Relaxed point defects in CuInBe2HgTe5 (C2)

Each is one defect in a periodic cell, named by the atoms that it adds and removes. Nearby atoms may have rearranged, and its site needn't be the most stable one. Unless it was free, the lattice is the bulk crystal's, which may come from another functional.

One interstitial H atom (Be16Cu8HHg8In8Te40, charge +1), loosely relaxed in r2SCAN:
81
Lattice="12.1641 0 0.0044 6.0652 0 12.1514 3.0326 -15.0978 6.0757" pbc="T T T"
Te 4.7 -1.541 1.431
Te 10.792 -1.537 1.424
Be 3.065 -5.627 3.003
Be 9.131 -5.627 3.041
Be 6.094 -2.874 3.032
Be 12.178 -2.869 3.028
Te 7.674 -7.181 4.272
Te 13.784 -7.173 4.311
Te 4.435 -4.155 4.437
Te 10.52 -4.143 4.438
H 12.228 -9.451 4.454
Te 4.846 -10.383 4.615
Te 7.477 -1.548 4.65
Te 13.563 -1.545 4.637
Te 10.768 -10.533 4.67
Cu 9.143 -15.051 6.087
Cu 3.065 -15.036 6.068
Be 12.191 -12.006 6.136
Be 6.086 -11.929 6.062
In 3.059 -8.814 6.093
In 9.071 -8.71 6.131
Hg 6.074 -5.736 6.091
Hg 12.151 -5.707 6.097
Be 3.048 -2.832 6.066
Be 9.128 -2.832 6.077
Te 4.612 -13.428 7.342
Te 10.676 -13.454 7.386
Te 7.328 -10.389 7.522
Te 13.408 -10.399 7.534
Te 4.705 -1.543 7.5
Te 10.784 -1.53 7.499
Te 7.745 -4.155 7.712
Te 13.83 -4.146 7.715
Te 4.495 -7.212 7.879
Te 10.598 -7.2 7.895
In 6.083 -15.024 9.112
In 12.181 -15.049 9.133
Hg 9.116 -11.862 9.12
Hg 15.21 -11.891 9.114
Cu 6.101 -8.789 9.114
Cu 12.186 -8.796 9.126
Be 9.13 -5.636 9.117
Be 15.212 -5.643 9.112
Be 6.089 -2.876 9.11
Be 12.166 -2.869 9.109
Te 7.682 -7.204 10.35
Te 13.764 -7.199 10.356
Te 10.518 -4.151 10.517
Te 16.597 -4.156 10.521
Te 10.901 -10.376 10.695
Te 17.01 -10.392 10.686
Te 13.554 -1.55 10.728
Te 7.478 -1.544 10.72
Te 7.577 -13.435 10.872
Te 13.646 -13.423 10.88
Cu 9.132 -15.034 12.147
Cu 15.207 -15.037 12.128
Be 6.094 -11.931 12.125
Be 12.137 -11.936 12.132
In 15.216 -8.805 12.121
Hg 6.096 -5.745 12.136
Be 9.126 -2.834 12.143
In 9.112 -8.789 12.156
Hg 12.161 -5.751 12.15
Be 15.208 -2.838 12.152
Te 16.817 -13.478 13.387
Te 10.67 -13.425 13.43
Te 7.313 -10.389 13.604
Te 13.361 -10.337 13.563
Te 7.73 -4.152 13.776
Te 13.813 -4.155 13.783
Te 10.566 -7.205 13.947
Te 16.633 -7.198 13.939
Hg 14.998 -12.102 14.922
In 18.259 -15.057 15.213
In 12.152 -15.034 15.184
Hg 9.114 -11.867 15.19
Cu 12.152 -8.775 15.207
Cu 18.242 -8.723 15.191
Te 13.657 -13.44 16.97
Te 19.733 -13.437 16.959

One interstitial H atom (Be16Cu8HHg8In8Te40, charge -1), loosely relaxed in r2SCAN:
81
Lattice="12.1641 0 0.0044 6.0652 0 12.1514 3.0326 -15.0978 6.0757" pbc="T T T"
Te 10.646 -1.45 1.317
Te 4.667 -1.546 1.453
Be 9.754 -5.049 2.497
Be 11.496 -3.435 2.456
Be 3.035 -5.612 3.047
Be 6.073 -2.868 3.046
Te 7.719 -7.23 4.219
Te 13.774 -7.209 4.283
Te 4.456 -4.165 4.468
Te 10.493 -4.119 4.601
Te 4.811 -10.418 4.664
Te 10.915 -10.369 4.669
Te 13.634 -1.582 4.74
Te 7.437 -1.52 4.666
Hg 6.136 -5.87 6.005
Cu 3.052 -14.983 6.058
Cu 9.086 -15.023 6.115
Be 6.058 -11.976 6.112
Be 12.148 -11.939 6.094
In 9.027 -8.795 6.06
In 15.199 -8.802 6.111
Hg 12.229 -5.784 6.115
Be 3.084 -2.781 6.109
Be 9.053 -2.807 6.121
Te 4.603 -13.468 7.412
Te 10.645 -13.409 7.376
Te 10.747 -1.519 7.508
Te 7.298 -10.425 7.551
Te 13.4 -10.397 7.554
Te 4.726 -1.535 7.563
Te 7.691 -4.175 7.722
Te 13.827 -4.143 7.741
Te 10.563 -7.225 7.848
Te 4.48 -7.193 7.885
In 12.123 -15.007 9.137
Hg 15.191 -11.891 9.131
Cu 6.027 -8.829 9.104
Cu 12.148 -8.79 9.123
Be 9.142 -5.641 9.082
Be 15.208 -5.625 9.139
Be 12.124 -2.871 9.099
In 6.061 -15.077 9.221
Hg 9.108 -11.843 9.153
Be 6.067 -2.901 9.158
Te 7.736 -7.29 10.256
Te 13.748 -7.204 10.357
Te 10.501 -4.169 10.53
Te 16.59 -4.175 10.57
Te 10.937 -10.396 10.724
Te 16.966 -10.39 10.724
Te 13.471 -1.479 10.663
Te 7.455 -1.544 10.751
Te 13.658 -13.464 10.899
Te 7.567 -13.407 10.898
Hg 6.163 -5.939 12.073
Be 15.094 -2.738 12.056
Cu 15.265 -15.053 12.171
Cu 9.097 -15.008 12.189
Be 12.176 -11.965 12.168
Be 6.074 -11.927 12.156
In 9.139 -8.797 12.167
In 15.158 -8.807 12.17
Hg 12.153 -5.785 12.174
Be 9.086 -2.852 12.166
Te 16.741 -13.383 13.444
Te 10.669 -13.424 13.455
Te 7.316 -10.37 13.603
Te 13.371 -10.39 13.63
Te 13.786 -4.069 13.714
H 16.778 -4.353 13.845
Te 7.683 -4.194 13.753
Te 16.669 -7.251 13.933
Te 10.556 -7.207 13.987
In 12.14 -15.031 15.218
In 18.225 -15.001 15.171
Hg 9.093 -11.848 15.19
Hg 15.196 -11.831 15.22
Cu 18.243 -8.805 15.223
Cu 12.136 -8.806 15.272
Te 19.699 -13.408 16.948
Te 13.623 -13.42 16.968

One interstitial H atom (Be36Cu18HHg18In18Te90, atomic moments summing to 0.7 μB), relaxed in r2SCAN:
181
Lattice="-0.0253 0 18.2238 9.1147 -15.0978 6.0779 9.1147 15.0978 6.0779" pbc="T T T"
Te 1.546 1.668 1.28
In 3.039 0.076 3.034
Te 4.458 -4.116 4.439
Te 1.382 -1.526 4.646
Te 4.518 1.67 4.798
In 9.108 -8.786 6.082
Hg 6.034 -5.794 6.096
Be 3.04 -2.816 6.072
Be 9.111 -2.835 6.079
Cu 6.079 0.079 6.073
Be 3.026 3.157 6.072
In 6.126 6.302 6.127
Hg 9.107 9.297 6.13
Te 1.541 1.67 7.354
Te 7.631 1.669 7.355
Te 7.3 -10.381 7.513
Te 4.688 -1.527 7.506
Te 10.761 -1.54 7.51
Te 4.257 4.728 7.512
Te 10.383 4.683 7.463
Te 7.711 -4.163 7.7
Te 10.766 10.989 7.68
Te 4.416 -7.263 7.828
Te 10.563 -7.213 7.892
Te 7.633 7.781 7.99
Hg 9.098 -11.848 9.104
Cu 6.044 -8.792 9.085
Cu 12.158 -8.794 9.146
Be 9.099 -5.646 9.112
Be 6.07 -2.875 9.113
Be 12.146 -2.873 9.124
In 3.018 0.068 9.114
In 9.114 0.073 9.122
Hg 6.011 3.204 9.075
Hg 12.16 3.218 9.098
Be 6.115 9.413 9.114
Be 12.189 9.561 9.075
Be 9.111 12.248 9.108
Cu 9.417 6.138 9.418
Te 7.644 -7.216 10.335
H 10.465 5.371 10.331
Te 13.775 -7.227 10.389
Te 10.727 8.142 10.406
Te 4.414 -4.16 10.511
Te 10.495 -4.166 10.522
Te 7.435 10.976 10.507
Te 10.896 -10.389 10.706
Te 1.367 -1.531 10.733
Te 7.459 -1.541 10.723
Te 13.537 -1.54 10.733
Te 7.77 4.651 10.749
Te 13.945 4.716 10.678
Te 4.499 1.66 10.881
Te 10.583 1.684 10.878
In 12.033 6.257 12.028
In 9.095 -8.79 12.138
Hg 6.062 -5.768 12.148
Be 3.02 -2.838 12.147
Cu 6.063 0.068 12.146
Cu 12.134 0.078 12.149
Be 15.172 3.164 12.144
Cu 9.1 -15.019 12.151
Hg 12.146 -5.769 12.154
Be 9.106 -2.84 12.152
Be 15.191 -2.841 12.157
Be 9.076 3.138 12.182
Be 3.015 3.157 12.155
In 6.019 6.308 12.173
Hg 9.028 9.45 12.237
Te 7.606 1.642 13.45
Te 1.527 1.676 13.431
Te 13.688 1.674 13.423
Te 7.301 -10.385 13.586
Te 4.671 -1.54 13.572
Te 10.763 -1.549 13.576
Te 16.832 -1.525 13.577
Te 4.241 4.71 13.622
Te 10.316 4.703 13.609
Te 7.71 -4.16 13.78
Te 13.823 -4.185 13.788
Te 10.77 10.978 13.816
Te 4.458 -7.209 13.948
Te 10.543 -7.216 13.95
Te 7.494 7.882 13.963
Hg 9.094 -11.854 15.184
Cu 6.062 -8.796 15.168
Cu 12.135 -8.797 15.204
Be 9.099 -5.645 15.184
Be 6.061 -2.872 15.183
Be 12.156 -2.887 15.187
In 3.021 0.078 15.175
In 9.114 0.057 15.195
In 15.176 0.085 15.186
Hg 6.056 3.237 15.195
Hg 12.139 3.249 15.183
Cu 9.098 6.297 15.195
Be 12.155 9.437 15.175
Be 6.05 9.458 15.195
Be 9.093 12.243 15.205
Te 7.649 -7.208 16.42
Te 13.732 -7.204 16.427
Te 10.695 7.888 16.421
Te 10.489 -4.16 16.588
Te 4.407 -4.15 16.586
Te 7.443 10.941 16.598
Te 10.894 -10.387 16.783
Te 1.36 -1.522 16.782
Te 7.45 -1.542 16.796
Te 13.519 -1.524 16.793
Te 7.847 4.716 16.785
Te 13.938 4.714 16.774
Te 4.496 1.668 16.948
Te 10.581 1.677 16.946
Te 16.663 1.673 16.947
Cu 9.092 -15.024 18.239
In 9.097 -8.791 18.223
Hg 6.056 -5.761 18.225
Hg 12.133 -5.759 18.23
Be 3.018 -2.805 18.2
Be 9.099 -2.837 18.221
Be 15.161 -2.814 18.229
Cu 6.065 0.08 18.216
Cu 12.127 0.08 18.226
Be 3.007 3.154 18.229
Be 9.091 3.158 18.228
Be 15.171 3.155 18.224
In 6.047 6.299 18.233
In 12.138 6.298 18.22
Hg 9.099 9.327 18.226
Te 7.607 1.672 19.504
Te 13.687 1.666 19.505
Te 4.672 -1.524 19.643
Te 10.745 -1.541 19.649
Te 7.292 -10.379 19.663
Te 16.823 -1.529 19.66
Te 4.241 4.717 19.676
Te 10.336 4.715 19.671
Te 7.707 -4.15 19.856
Te 13.783 -4.152 19.863
Te 10.743 10.94 19.86
Te 4.446 -7.19 20.029
Te 10.539 -7.209 20.03
Te 7.496 7.886 20.027
Cu 6.055 -8.785 21.244
Hg 9.085 -11.847 21.265
Cu 12.12 -8.794 21.29
Be 9.089 -5.639 21.265
Be 12.129 -2.869 21.266
Be 6.071 -2.845 21.257
In 9.102 0.076 21.255
In 15.169 0.075 21.27
Hg 6.04 3.243 21.256
Hg 12.138 3.248 21.261
Cu 9.094 6.3 21.263
Be 6.054 9.448 21.279
Be 12.13 9.46 21.264
Be 9.092 12.217 21.271
Te 7.64 -7.201 22.503
Te 13.721 -7.206 22.51
Te 10.681 7.896 22.5
Te 10.48 -4.156 22.671
Te 7.452 10.918 22.693
Te 7.842 4.708 22.841
Te 13.943 4.714 22.848
Te 10.878 -10.385 22.868
Te 7.451 -1.524 22.871
Te 13.518 -1.538 22.876
Te 10.582 1.669 23.013
Te 16.661 1.668 23.025
Cu 9.083 -15.017 24.293
Hg 12.123 -5.759 24.314
Be 15.164 -2.838 24.311
Cu 12.121 0.071 24.302
Be 9.077 3.144 24.27
Be 15.17 3.152 24.301
In 12.147 6.316 24.283
Te 13.694 1.647 25.57
Te 16.817 -1.547 25.74
Te 13.778 -4.161 25.953
In 15.166 0.065 27.346
Te 16.64 1.676 29.097
